Relaxed surfaces of V5Ge (P-3c1)

Miller indices refer to the conventional cell with roughly a = 6.7 Å, c = 8.2 Å. A slab's termination, or an adsorbate's site, needn't be the most stable one. Unless it was free, the lattice is the bulk crystal's, which may come from another functional.

A (10-10) slab (8 Ge and 40 V atoms), relaxed in r2SCAN:
48
Lattice="6.7139 0 0 0 8.1643 0 0 0 25.1897" pbc="T T F"
V 4.396 3.576 7.562
V 2.318 7.658 7.562
Ge 0.095 2.645 7.741
Ge 6.619 6.727 7.741
V 4.935 0.57 7.84
V 1.779 4.653 7.84
V 2.626 2.065 8.326
V 4.088 6.147 8.326
V 0.835 0.64 9.19
V 5.879 4.722 9.19
V 5.072 2.018 9.64
V 1.642 6.1 9.64
V 3.347 4.079 9.723
V 3.367 8.161 9.723
V 0.867 3.368 10.19
V 5.847 7.45 10.19
V 2.522 2.013 11.109
V 4.192 6.096 11.109
Ge 0.009 1.329 11.634
V 5.035 3.378 11.596
Ge 6.705 5.411 11.634
V 1.679 7.46 11.596
V 4.199 0.706 12.106
V 2.515 4.789 12.106
V 0.842 3.376 13.084
V 5.872 7.458 13.084
V 1.678 0.704 13.594
Ge 3.366 2.753 13.556
V 5.036 4.787 13.594
Ge 3.348 6.835 13.556
V 5.879 2.069 14.081
V 0.835 6.151 14.081
V 4.224 0.714 14.999
V 2.49 4.796 14.999
V 6.704 0.003 15.467
V 0.01 4.085 15.467
V 1.715 2.065 15.55
V 4.999 6.147 15.55
V 4.192 3.442 15.999
V 2.522 7.524 15.999
V 5.983 2.017 16.864
V 0.731 6.099 16.864
V 1.578 3.512 17.349
V 5.136 7.594 17.349
Ge 3.452 1.437 17.448
Ge 3.262 5.519 17.448
V 1.039 0.506 17.628
V 5.675 4.588 17.628

A (11-23) slab (20 Ge and 100 V atoms), relaxed in r2SCAN with the first 33 atoms held:
120
Lattice="11.6289 0 0 5.8144 12.9645 0 0 0 25.122" pbc="T T F"
V 9.696 0.841 10.96
V 11.629 5.148 10.989
V 13.562 9.501 10.981
Ge 3.876 3.421 11.5
V 5.814 7.749 11.508
Ge 7.753 12.077 11.516
V 9.696 5.998 12.035
V 11.629 10.351 12.027
V 7.747 1.692 12.056
V 5.34 5.366 12.548
V 0.475 1.061 12.568
V 3.407 1.053 12.574
V 1.44 3.21 12.56
V 10.189 3.21 12.56
Ge 7.753 4.291 12.573
V 2.408 5.359 12.553
V 3.407 7.532 12.577
V 12.104 7.525 12.583
Ge 9.691 8.599 12.557
V 4.374 9.68 12.57
V 7.254 9.68 12.57
V 5.34 11.83 12.562
V 14.036 11.837 12.557
V 11.629 12.927 12.565
V 5.814 2.54 13.103
V 7.747 6.893 13.095
V 9.696 11.198 13.074
Ge 9.691 0.813 13.614
V 11.629 5.141 13.622
Ge 13.567 9.469 13.63
V 3.882 3.39 14.149
V 5.814 7.743 14.141
V 7.747 12.049 14.17
Ge 13.531 4.325 7.437
V 17.344 12.888 7.408
V 5.788 2.583 7.921
V 7.65 6.927 7.976
V 9.864 11.185 7.997
Ge 3.83 0.832 8.253
V 1.287 1.921 8.338
V 7.977 4.238 8.319
V 3.278 6.382 8.324
Ge 7.76 9.558 8.262
V 5.277 10.695 8.32
V 5.816 5.138 8.354
V 12.197 6.372 8.434
V 13.015 8.31 8.447
V 10.167 8.488 8.404
V 14.142 10.634 8.402
V 12.063 12.741 8.396
V 10.22 1.839 8.522
V 11.202 4.104 8.534
V 14.996 12.69 8.506
V 3.929 3.398 8.853
V 5.906 7.731 8.912
V 7.744 12.103 8.872
V 11.66 10.357 9.316
Ge 7.717 1.761 9.417
Ge 9.666 6.052 9.361
V 3.908 8.602 9.792
V 5.838 12.922 9.924
V 1.944 4.288 9.987
V 2.406 1.481 10.389
V 5.323 1.468 10.42
V 9.196 3.69 10.381
V 4.351 5.812 10.382
V 8.221 7.987 10.428
V 11.14 7.983 10.415
V 6.298 10.144 10.41
V 9.232 10.141 10.441
V 10.195 12.291 10.423
V 13.069 12.307 10.43
V 11.636 2.563 10.5
V 6.275 3.685 10.47
V 7.266 5.819 10.491
Ge 13.597 6.898 10.526
Ge 15.53 11.183 10.501
Ge 1.92 1.698 14.605
Ge 3.846 5.984 14.603
V 5.789 10.346 14.628
V 4.38 0.583 14.692
V 7.249 0.58 14.695
V 8.226 2.756 14.675
V 11.147 2.762 14.734
V 6.31 4.902 14.718
V 9.226 4.917 14.708
V 10.189 7.071 14.652
V 13.092 7.075 14.745
V 11.159 9.214 14.675
V 12.105 11.412 14.714
V 8.243 9.208 14.758
V 15.016 11.4 14.762
V 3.862 8.583 15.127
V 11.608 0.001 15.338
V 13.522 4.271 15.319
Ge 9.697 11.171 15.738
V 5.82 2.532 15.816
Ge 7.768 6.835 15.766
V 9.606 0.817 16.21
V 11.56 5.158 16.223
V 13.52 9.475 16.28
V 7.187 11.043 16.501
V 6.199 8.771 16.561
V 5.389 0.138 16.739
V 2.525 0.339 16.716
V 3.321 2.157 16.724
V 12.2 2.238 16.724
V 7.296 4.41 16.725
V 4.428 4.576 16.673
V 5.245 6.491 16.712
V 9.428 8.686 16.712
V 16.095 10.84 16.744
V 14.158 6.485 16.807
V 11.681 7.735 16.765
Ge 9.695 3.353 16.875
Ge 13.592 12.032 16.902
V 7.632 1.682 17.088
V 9.79 5.981 17.154
V 11.614 10.304 17.215
Ge 3.87 8.514 17.699

A (10-11) slab (12 Ge and 60 V atoms), relaxed in r2SCAN with the first 27 atoms held:
72
Lattice="6.7139 0 0 3.357 10.0231 0 0 0 28.7564" pbc="T T F"
V 1.694 1.615 12.004
V 5.021 4.963 12.016
V 8.378 8.289 11.992
V 4.188 0.779 13.177
V 5.863 2.437 13.173
V 3.357 3.277 13.188
V 7.565 4.117 13.204
V 2.526 5.775 13.199
Ge 6.714 6.627 13.194
V 4.199 7.434 13.193
V 5.872 9.143 13.183
Ge 3.357 9.951 13.182
V 1.693 1.591 14.36
V 5.02 4.94 14.372
V 8.407 8.288 14.384
V 2.526 4.104 15.545
V 7.565 5.762 15.541
V 5.872 0.736 15.561
V 4.199 2.445 15.552
Ge 6.714 3.253 15.55
V 3.357 6.602 15.556
V 5.863 7.443 15.572
V 4.188 9.1 15.567
Ge 6.714 9.952 15.562
V 5.021 4.916 16.728
V 8.408 8.265 16.74
V 1.664 1.59 16.752
V 8.204 8.149 7.444
Ge 10.033 10.004 8.329
Ge 3.406 3.289 8.393
V 6.662 6.576 8.401
V 5.899 2.483 8.594
V 7.628 4.07 8.592
V 2.513 5.8 8.559
V 4.06 7.533 8.583
V 5.857 9.094 8.591
V 4.173 0.751 8.655
V 1.659 1.656 9.45
V 5.114 5.012 9.509
V 8.369 8.274 9.633
V 5.877 0.811 10.81
V 4.21 2.471 10.825
V 2.503 4.094 10.786
V 7.529 5.804 10.821
V 5.862 7.454 10.804
V 4.179 9.122 10.776
Ge 6.724 3.306 10.873
Ge 3.356 6.596 10.866
V 6.7 9.972 10.877
V 5.883 2.388 17.903
Ge 3.359 3.255 17.886
V 7.556 4.073 17.901
Ge 6.741 6.588 17.884
V 4.2 7.421 17.937
V 5.878 9.073 17.941
V 3.346 9.916 17.876
V 4.208 0.728 17.97
V 2.514 5.789 17.962
V 1.687 1.595 19.159
V 5.038 4.918 19.177
V 8.4 8.241 19.299
V 4.179 9.156 20.14
V 5.925 0.706 20.228
V 4.18 2.39 20.199
V 6.715 3.247 20.247
V 2.545 4.101 20.196
V 7.5 5.749 20.235
V 5.893 7.329 20.189
Ge 3.349 6.612 20.426
Ge 6.719 9.891 20.406
V 1.716 1.775 21.33
V 5.025 4.731 21.344

A (11-22) slab (16 Ge and 80 V atoms), relaxed in r2SCAN with the first 40 atoms held:
96
Lattice="10.5704 0 0 0 11.6289 0 0 0 25.1411" pbc="T T F"
V 10.543 4.374 10.527
V 10.543 7.254 10.527
V 1.56 1.933 10.718
V 6.827 1.933 10.74
Ge 9.481 1.938 10.73
Ge 4.196 7.753 10.73
V 8.439 8.222 10.963
V 8.433 11.154 10.971
V 6.311 6.289 11.368
V 6.305 9.221 11.375
V 2.613 3.882 11.621
Ge 5.263 3.876 11.608
V 7.917 3.882 11.599
Ge 10.548 9.691 11.608
V 4.201 1.44 11.811
V 4.201 10.189 11.811
V 2.097 11.154 12.249
V 2.091 8.222 12.256
V 6.306 0 12.466
V 1.021 5.814 12.466
V 3.653 5.814 12.478
V 8.959 5.814 12.453
V 10.515 0.475 12.683
V 10.521 3.407 12.675
V 8.41 1.44 13.12
V 8.41 10.189 13.12
Ge 2.064 1.938 13.323
V 4.695 7.747 13.333
V 9.999 7.747 13.311
Ge 7.349 7.753 13.323
V 6.307 2.408 13.556
V 6.301 5.34 13.563
V 4.179 0.475 13.961
V 4.173 3.407 13.968
Ge 8.416 3.876 14.201
V 0.481 9.696 14.213
Ge 3.131 9.691 14.201
V 5.784 9.696 14.191
V 2.069 4.374 14.404
V 2.069 7.254 14.404
V 10.524 0.123 7.421
V 4.428 0.376 7.873
V 1.977 10.32 8.023
V 2.055 1.42 8.13
Ge 6.407 2.004 8.138
Ge 0.926 7.811 8.089
V 3.511 7.581 8.342
V 8.895 7.635 8.368
V 0.048 2.395 8.522
V 10.507 5.391 8.47
V 8.506 0.553 8.75
V 8.481 3.375 8.862
Ge 2.157 3.924 8.977
Ge 7.368 9.692 8.964
V 9.992 9.714 9.031
V 4.671 9.601 9.074
V 6.215 7.312 9.194
V 6.313 4.397 9.266
V 4.243 2.424 9.482
V 4.277 5.348 9.744
V 5.779 0.01 9.835
V 8.404 5.837 9.803
V 0.464 11.605 9.91
V 3.145 11.619 9.887
V 2.093 6.312 10.037
V 2.073 9.206 10.02
V 0 2.406 14.928
V 0.004 5.32 14.882
V 9.483 0.022 15.022
V 4.193 5.835 15.037
V 6.81 11.614 15.092
V 1.619 0.008 15.161
V 8.39 6.291 15.244
V 8.378 9.181 15.385
V 6.314 4.355 15.702
V 6.259 7.247 15.749
V 2.586 1.994 15.838
V 7.908 1.997 15.876
Ge 10.526 7.709 15.937
Ge 5.215 1.914 15.973
V 4.04 8.267 16.094
V 4.085 11.054 16.133
V 2.135 6.16 16.529
V 2.14 9.119 16.49
V 9.009 3.929 16.723
V 3.742 3.984 16.71
V 10.479 10.206 16.675
Ge 6.191 9.642 16.825
V 10.438 1.332 16.889
Ge 1.085 3.808 16.947
V 8.138 11.317 17.067
V 8.245 7.985 17.3
V 9.94 5.747 17.496
V 4.898 5.837 17.466
V 7.408 5.737 17.654
V 6.402 3.586 17.764

A (11-22) slab (16 Ge and 80 V atoms), relaxed in r2SCAN with the first 38 atoms held:
96
Lattice="10.5704 0 0 0 11.6289 0 0 0 24.9241" pbc="T T F"
V 6.278 4.374 10.737
V 6.278 7.254 10.737
V 2.563 1.933 10.95
Ge 5.217 1.938 10.94
V 7.866 1.933 10.928
Ge 10.502 7.753 10.94
V 4.175 8.222 11.173
V 4.169 11.154 11.18
V 2.047 6.289 11.578
V 2.041 9.221 11.585
Ge 0.999 3.876 11.818
V 3.652 3.882 11.808
V 8.919 3.882 11.83
Ge 6.284 9.691 11.818
V 10.507 1.44 12.021
V 10.507 10.189 12.021
V 8.397 8.222 12.466
V 8.403 11.154 12.458
V 2.041 0 12.675
V 4.694 5.814 12.663
V 7.327 5.814 12.675
V 9.959 5.814 12.688
V 6.251 0.475 12.892
V 6.257 3.407 12.885
V 4.146 1.44 13.33
V 4.146 10.189 13.33
Ge 8.37 1.938 13.533
V 0.431 7.747 13.542
V 5.734 7.747 13.52
Ge 3.084 7.753 13.533
V 2.042 2.408 13.766
V 2.036 5.34 13.773
V 10.485 0.475 14.171
V 10.479 3.407 14.178
Ge 4.151 3.876 14.411
V 1.52 9.696 14.401
V 6.787 9.696 14.423
Ge 9.437 9.691 14.411
V 1.932 8.052 7.382
V 0.959 5.897 7.483
V 6.281 0.123 7.64
V 3.486 5.806 7.678
V 8.993 5.9 7.651
V 0.114 3.649 7.833
V 0.192 0.323 8.052
Ge 7.272 7.833 8.229
V 8.36 10.346 8.228
Ge 2.147 1.985 8.32
V 8.404 1.408 8.373
V 4.6 7.647 8.409
V 9.911 7.702 8.41
V 6.201 5.487 8.609
V 6.328 2.42 8.678
V 4.253 0.539 8.946
V 4.249 3.378 9.047
Ge 8.41 3.933 9.21
Ge 3.128 9.712 9.182
V 5.763 9.721 9.218
V 0.429 9.644 9.274
V 2.093 4.377 9.401
V 2.028 7.272 9.435
V 10.532 2.435 9.756
V 10.528 5.336 9.897
V 1.534 0.012 10.045
V 4.153 5.792 10.116
V 6.77 11.627 10.12
V 9.444 11.614 10.128
V 8.35 9.241 10.239
V 8.351 6.321 10.272
V 8.348 4.379 14.6
V 8.348 7.261 14.663
V 6.266 2.439 15.131
V 6.245 5.33 15.118
V 5.211 0.022 15.24
V 2.569 11.611 15.313
V 7.928 0.038 15.393
V 10.494 5.777 15.351
V 4.053 6.282 15.412
V 4.106 9.176 15.662
V 2.115 4.306 15.937
V 2.034 7.209 15.859
V 8.941 2.006 16.045
V 3.671 2.032 16.08
Ge 0.987 1.924 16.189
Ge 6.209 7.722 16.18
V 10.359 8.262 16.3
V 10.441 11.028 16.328
V 9.994 3.959 16.735
V 8.376 6.242 16.707
V 8.431 9.151 16.674
V 4.828 4.013 16.811
V 6.222 10.196 16.9
Ge 1.942 9.611 16.994
V 6.221 1.357 17.095
Ge 7.405 3.822 17.066
V 3.92 11.274 17.264

A (11-23) slab (20 Ge and 100 V atoms), relaxed in r2SCAN with the first 48 atoms held:
120
Lattice="11.6289 0 0 5.8144 12.9645 0 0 0 24.6196" pbc="T T F"
V 8.222 2.751 10.448
V 11.154 2.758 10.442
V 4.374 0.603 10.454
V 7.254 0.603 10.454
Ge 1.938 1.683 10.467
V 6.289 4.917 10.477
V 9.221 4.924 10.471
Ge 3.876 5.992 10.451
V 10.189 7.073 10.464
V 13.069 7.073 10.464
V 8.222 9.229 10.451
V 11.154 9.222 10.457
V 5.814 10.32 10.459
V 12.104 11.418 10.462
V 15.036 11.41 10.468
V 1.933 4.285 10.989
V 3.882 8.59 10.969
V 5.814 12.897 10.998
V 5.814 2.534 11.516
Ge 7.753 6.862 11.524
Ge 9.691 11.17 11.508
V 9.696 0.782 12.044
V 11.629 5.135 12.035
V 13.562 9.441 12.064
V 2.408 0.143 12.562
V 5.34 0.15 12.556
V 3.407 2.316 12.585
V 12.104 2.309 12.591
Ge 9.691 3.384 12.565
V 4.374 4.465 12.578
V 7.254 4.465 12.578
V 5.34 6.614 12.571
V 14.036 6.622 12.565
V 11.629 7.712 12.573
V 6.289 8.81 12.576
V 9.221 8.803 12.582
V 7.254 10.959 12.568
V 16.003 10.959 12.568
Ge 13.567 12.04 12.581
V 7.747 1.678 13.103
V 9.696 5.983 13.083
V 11.629 10.289 13.112
Ge 1.938 4.254 13.638
Ge 3.876 8.562 13.622
V 5.814 12.89 13.63
V 5.814 2.527 14.149
V 7.747 6.834 14.178
V 9.696 11.139 14.158
Ge 3.871 3.434 7.381
V 5.715 7.715 7.393
Ge 7.714 12.07 7.432
V 7.737 1.663 7.949
V 11.632 10.358 7.943
V 9.827 5.984 8.026
V 3.284 1.12 8.288
Ge 7.749 4.325 8.312
V 5.256 5.419 8.315
Ge 9.656 8.595 8.298
V 7.126 9.662 8.341
V 13.881 11.952 8.326
V 0.538 1.091 8.442
V 1.481 3.141 8.407
V 10.173 3.262 8.442
V 2.479 5.388 8.384
V 12.059 7.509 8.425
V 11.648 12.896 8.358
V 3.41 7.518 8.477
V 4.404 9.634 8.481
V 5.353 11.806 8.463
V 5.879 2.512 8.861
V 7.745 6.884 8.886
V 9.756 11.164 8.871
V 11.637 5.134 9.336
Ge 9.686 0.806 9.394
Ge 13.549 9.5 9.433
V 3.918 3.376 9.943
V 5.847 7.709 9.903
V 7.76 12.026 9.984
Ge 3.841 0.776 14.6
V 10.175 1.837 14.647
V 11.146 4.005 14.635
V 5.778 5.128 14.648
Ge 7.731 9.458 14.611
V 12.11 6.214 14.707
V 10.19 8.33 14.702
V 13.061 8.347 14.701
V 5.326 10.515 14.738
V 14.029 10.498 14.698
V 12.116 12.664 14.716
V 15.031 12.659 14.731
V 1.446 1.854 14.752
V 8.256 3.998 14.78
V 3.403 6.224 14.778
V 3.817 3.349 15.317
V 5.803 7.763 15.344
V 7.707 12.046 15.326
Ge 7.763 1.63 15.772
Ge 9.731 5.95 15.763
V 11.617 10.296 15.818
V 15.427 8.576 16.204
V 17.368 12.871 16.238
V 13.438 4.317 16.259
V 6.123 3.557 16.476
V 7.217 5.847 16.473
V 5.256 1.214 16.709
V 2.494 1.35 16.74
V 9.517 3.429 16.714
V 4.495 5.76 16.695
V 11.204 7.914 16.747
V 8.337 8.084 16.714
V 9.137 9.914 16.715
V 6.38 9.984 16.728
V 13.11 12.175 16.732
V 10.245 12.367 16.711
V 11.62 2.473 16.771
Ge 13.606 6.875 16.931
Ge 15.499 11.079 16.901
V 13.388 9.483 17.119
V 9.743 0.708 17.164
V 11.751 5.05 17.161

A (11-21) slab (16 Ge and 80 V atoms), relaxed in r2SCAN with the first 34 atoms held:
96
Lattice="10.5704 0 0 4.1737 9.7115 0 0 0 26.7424" pbc="T T F"
Ge 9.481 1.603 11.175
V 11.563 7.616 11.452
V 3.154 1.509 11.691
V 5.25 6.341 11.704
Ge 6.284 8.78 11.7
V 8.937 8.77 11.699
V 14.204 8.787 11.712
V 7.368 0.205 11.964
V 9.459 6.23 12.214
V 7.376 2.544 12.464
V 1.02 1.24 12.737
Ge 2.064 3.68 12.727
V 4.713 3.673 12.716
V 9.98 3.691 12.729
V 3.098 6.12 12.724
V 7.354 4.844 12.976
Ge 5.263 1.146 13.253
V 7.332 7.143 13.49
V 9.487 1.01 13.774
V 11.563 5.892 13.759
V 4.674 8.317 13.774
V 9.979 8.297 13.759
V 12.612 8.307 13.766
V 7.322 9.471 14.043
Ge 5.217 5.757 14.28
V 3.125 2.059 14.557
V 7.382 0.783 14.808
V 5.766 3.229 14.817
Ge 8.416 3.223 14.805
V 11.07 3.212 14.804
V 9.46 5.662 14.795
V 3.104 4.359 15.068
V 1.021 0.672 15.319
V 3.112 6.698 15.569
V 10.453 0.115 7.645
V 9.411 8.624 7.567
V 7.797 0.083 7.653
V 1.176 2.353 7.747
V 13.701 7.454 7.701
V 6.592 9.665 7.699
V 5.196 0.935 7.838
Ge 7.305 7.127 8.07
V 5.203 3.48 8.456
Ge 10.533 4.668 8.496
V 7.76 4.619 8.628
V 2.59 4.758 8.568
V 11.719 7.139 8.594
V 9.588 2.236 8.678
V 5.201 5.701 8.91
V 3.123 2.105 9.061
V 5.234 8.064 9.354
V 7.379 1.99 9.518
V 9.496 6.819 9.598
V 7.813 9.244 9.574
V 13.127 9.266 9.574
Ge 10.522 9.263 9.732
V 1.037 0.675 9.906
Ge 3.132 6.725 10.199
V 11.595 3.009 10.359
V 5.208 1.762 10.65
V 3.637 4.176 10.64
V 8.934 4.185 10.598
V 6.301 4.136 10.675
V 7.375 6.577 10.672
V 11.591 5.319 10.9
Ge 8.353 7.85 15.796
V 11.023 7.826 15.846
V 5.267 0.563 15.856
V 7.316 5.411 15.908
V 5.73 7.835 15.891
V 13.646 8.97 16.111
Ge 11.563 5.302 16.266
V 9.472 1.554 16.611
V 3.091 0.345 16.825
V 4.165 2.773 16.842
V 6.855 2.744 16.887
V 1.529 2.756 16.908
V 5.232 5.188 16.943
V 9.468 3.933 17.15
Ge 7.365 0.17 17.41
V 9.509 6.323 17.53
V 1.013 0.073 17.916
V 2.971 4.931 17.859
V 12.115 7.205 17.906
V 6.91 7.353 17.939
Ge 4.159 7.344 17.985
V 9.408 8.496 18.094
V 7.561 4.805 18.411
V 5.231 1.207 18.521
V 11.381 4.737 18.73
V 13.695 9.63 18.723
V 2.725 2.259 18.834
V 7.968 2.344 18.827
V 5.384 3.606 18.888
Ge 10.568 2.252 18.98
Ge 7.407 9.496 19.339

A (10-11) slab (12 Ge and 60 V atoms), relaxed in r2SCAN with the first 24 atoms held:
72
Lattice="6.7139 0 0 3.357 10.0231 0 0 0 27.6116" pbc="T T F"
V 4.188 0.779 12.02
V 5.863 2.437 12.016
V 3.357 3.277 12.031
V 7.565 4.117 12.047
V 2.526 5.775 12.043
Ge 6.714 6.627 12.038
V 4.199 7.434 12.036
V 5.872 9.143 12.027
Ge 3.357 9.951 12.025
V 1.693 1.591 13.204
V 5.02 4.94 13.216
V 8.407 8.288 13.227
V 5.872 0.736 14.404
V 4.199 2.445 14.395
Ge 6.714 3.253 14.393
V 2.526 4.104 14.388
V 7.565 5.762 14.384
V 3.357 6.602 14.4
V 5.863 7.443 14.415
V 4.188 9.1 14.411
Ge 6.714 9.952 14.406
V 1.664 1.59 15.596
V 5.021 4.916 15.572
V 8.408 8.265 15.584
Ge 3.414 3.277 7.223
Ge 10.015 10.006 7.25
V 6.715 6.589 7.326
V 2.518 5.708 7.44
V 4.217 0.829 7.491
V 5.857 2.434 7.473
V 7.687 4.147 7.472
V 4.209 7.583 7.464
V 5.745 9.099 7.478
V 1.707 1.619 8.323
V 5.082 5.013 8.363
V 8.305 8.255 8.355
V 2.518 4.109 9.646
V 5.867 0.802 9.688
V 4.207 2.468 9.681
Ge 6.729 3.307 9.718
V 7.547 5.833 9.662
Ge 3.338 6.625 9.705
V 5.859 7.439 9.674
V 4.182 9.124 9.655
V 6.709 9.962 9.674
V 1.709 1.603 10.845
V 8.37 8.31 10.826
V 5.021 4.964 10.856
Ge 3.361 3.257 16.743
Ge 6.72 6.57 16.738
V 3.353 9.939 16.73
V 4.192 0.743 16.804
V 5.883 2.403 16.763
V 7.56 4.067 16.757
V 2.53 5.78 16.787
V 4.201 7.439 16.773
V 5.865 9.078 16.793
V 1.673 1.602 18.025
V 8.381 8.258 18.025
V 5.052 4.913 18.05
V 4.129 9.163 19.044
V 5.904 0.708 19.092
V 4.181 2.437 19.079
V 6.719 3.252 19.123
V 2.538 4.059 19.07
V 7.549 5.771 19.089
V 5.927 7.375 19.072
Ge 3.385 6.586 19.249
Ge 6.69 9.933 19.245
V 1.536 1.669 20.213
V 5.237 4.879 20.226
V 8.384 8.25 20.218

A (01-11) slab (12 Ge and 60 V atoms), relaxed in r2SCAN with the first 29 atoms held:
72
Lattice="6.7139 0 0 -3.357 10.0231 0 0 0 28.7572" pbc="T T F"
V -1.693 7.254 11.625
V 4.188 0.875 12.027
V 3.357 3.373 12.016
V 2.526 5.871 12.005
V -1.664 9.515 12.408
V -0.851 3.084 12.805
Ge 0 5.597 12.812
V 0.842 8.11 12.825
V 1.694 1.71 13.2
V 5.863 0.337 13.595
V 4.199 5.334 13.575
Ge 3.357 7.847 13.589
V 1.693 3.929 13.993
V 3.357 0.048 14.384
V 4.188 2.546 14.373
V -0.831 7.573 14.395
V 1.664 6.189 14.776
Ge 0 2.272 15.18
V -0.842 4.785 15.193
V -2.506 9.782 15.173
V 1.663 8.408 15.568
V 2.515 2.009 15.943
Ge 3.357 4.522 15.957
V 4.208 7.035 15.963
V 5.021 0.604 16.361
V -0.831 9.244 16.741
V 0.831 4.248 16.763
V 0 6.746 16.752
V 5.05 2.864 17.144
V -2.599 7.915 7.37
V -3.285 9.881 7.36
V 1.736 6.215 7.935
Ge 3.304 2.236 8.128
V -0.709 9.75 8.08
V 4.251 4.944 8.214
V 1.688 8.355 8.568
V 0.753 1.911 8.833
V -0.841 7.066 8.818
Ge 0.018 4.49 8.867
V 5.058 0.556 9.261
V 2.571 4.239 9.579
V 3.42 6.765 9.672
V -2.438 9.293 9.683
V 5.048 2.836 10.044
V 2.457 1.409 10.439
V 0.856 6.435 10.434
Ge 0.003 8.935 10.488
V 5.028 5.017 10.808
Ge -0.016 1.152 11.246
V 0.883 3.644 11.203
V 2.514 8.665 11.224
Ge 3.361 8.981 17.525
V 0.841 1.438 17.553
V 2.495 6.483 17.566
V -1.672 5.086 17.955
Ge 3.362 1.187 18.258
V 2.501 3.685 18.339
V 0.904 8.726 18.368
V -1.7 7.322 18.716
V -0.035 3.357 19.031
V 5.807 0.816 19.231
V 0.8 5.884 19.161
V -1.646 9.569 19.458
V 4.216 3.027 19.949
Ge 3.346 5.609 19.891
V 2.59 8.11 19.873
V 1.703 1.799 20.167
V 3.987 0.308 20.568
V -0.914 5.11 20.581
Ge 0.001 7.834 20.649
V 1.481 4.071 20.852
V -0.649 2.448 21.215

A (10-12) slab (16 Ge and 80 V atoms), relaxed in r2SCAN with the first 36 atoms held:
96
Lattice="6.7139 0 0 0 14.2087 0 0 0 27.6239" pbc="T T F"
V 4.208 5.478 11.459
V 5.863 12.583 11.459
V 5.05 2.711 11.707
V 5.021 9.815 11.707
V 5.883 7.042 12.007
V 4.188 14.147 12.007
Ge 0 0.743 12.286
Ge 3.357 7.847 12.286
V 2.515 1.505 12.554
V 0.842 8.609 12.554
V 1.663 5.864 12.835
V 1.694 12.968 12.835
V 0.842 3.119 13.115
V 2.515 10.223 13.115
Ge 3.357 3.881 13.383
Ge 0 10.985 13.383
V 5.883 4.685 13.662
V 4.188 11.79 13.662
V 5.021 1.913 13.962
V 5.05 9.017 13.962
V 4.208 6.25 14.21
V 5.863 13.354 14.21
V 0 7.037 14.505
V 3.357 14.141 14.505
V 0.851 0.72 14.8
V 2.506 7.824 14.8
V 1.664 5.057 15.048
V 1.693 12.161 15.048
V 2.526 2.284 15.348
V 0.831 9.388 15.348
Ge 0 3.088 15.627
Ge 3.357 10.193 15.627
V 4.199 3.85 15.895
V 5.872 10.954 15.895
V 5.02 1.105 16.176
V 5.051 8.21 16.176
V 5.371 4.217 7.381
V 4.7 11.322 7.381
V 4.235 1.556 7.714
V 5.836 8.661 7.714
V 0.035 2.379 7.773
V 3.322 9.484 7.773
V 2.713 3.076 8.187
V 0.644 10.18 8.187
V 1.775 0.47 8.388
V 1.581 7.574 8.388
V 0.902 4.615 8.752
V 2.455 11.72 8.752
Ge 3.407 5.537 8.873
Ge 6.664 12.641 8.873
V 5.967 6.254 9.23
V 4.103 13.358 9.23
V 5.082 3.513 9.467
V 4.989 10.617 9.467
V 5.858 0.77 9.746
V 4.213 7.874 9.746
Ge 3.37 1.535 10.126
Ge 6.701 8.64 10.126
V 0.855 2.318 10.257
V 2.502 9.422 10.257
V 1.676 6.689 10.558
V 1.681 13.793 10.558
V 2.557 3.925 10.875
V 0.8 11.03 10.875
V 0.019 4.672 11.187
V 3.338 11.776 11.187
V 5.869 5.465 16.459
V 4.202 12.569 16.459
Ge 3.365 6.252 16.688
Ge 6.706 13.357 16.688
V 0.802 6.994 17.039
V 2.555 14.098 17.039
V 1.663 4.263 17.334
V 1.694 11.367 17.334
V 0.859 1.47 17.524
V 2.498 8.575 17.524
V 3.369 2.283 17.822
V 6.702 9.387 17.822
V 5.892 3.056 18.189
V 4.179 10.161 18.189
V 5.027 0.24 18.565
V 4.115 4.66 18.563
V 5.044 7.344 18.565
V 5.956 11.765 18.563
Ge 6.674 5.373 19.065
V 2.496 6.154 19.133
Ge 3.397 12.478 19.065
V 0.861 13.259 19.133
V 1.771 3.283 19.449
V 1.586 10.388 19.449
V 2.558 0.655 19.577
V 0.799 7.759 19.577
Ge 0.11 1.373 20.05
V 4.431 2.37 19.985
Ge 3.247 8.478 20.05
V 5.64 9.475 19.985
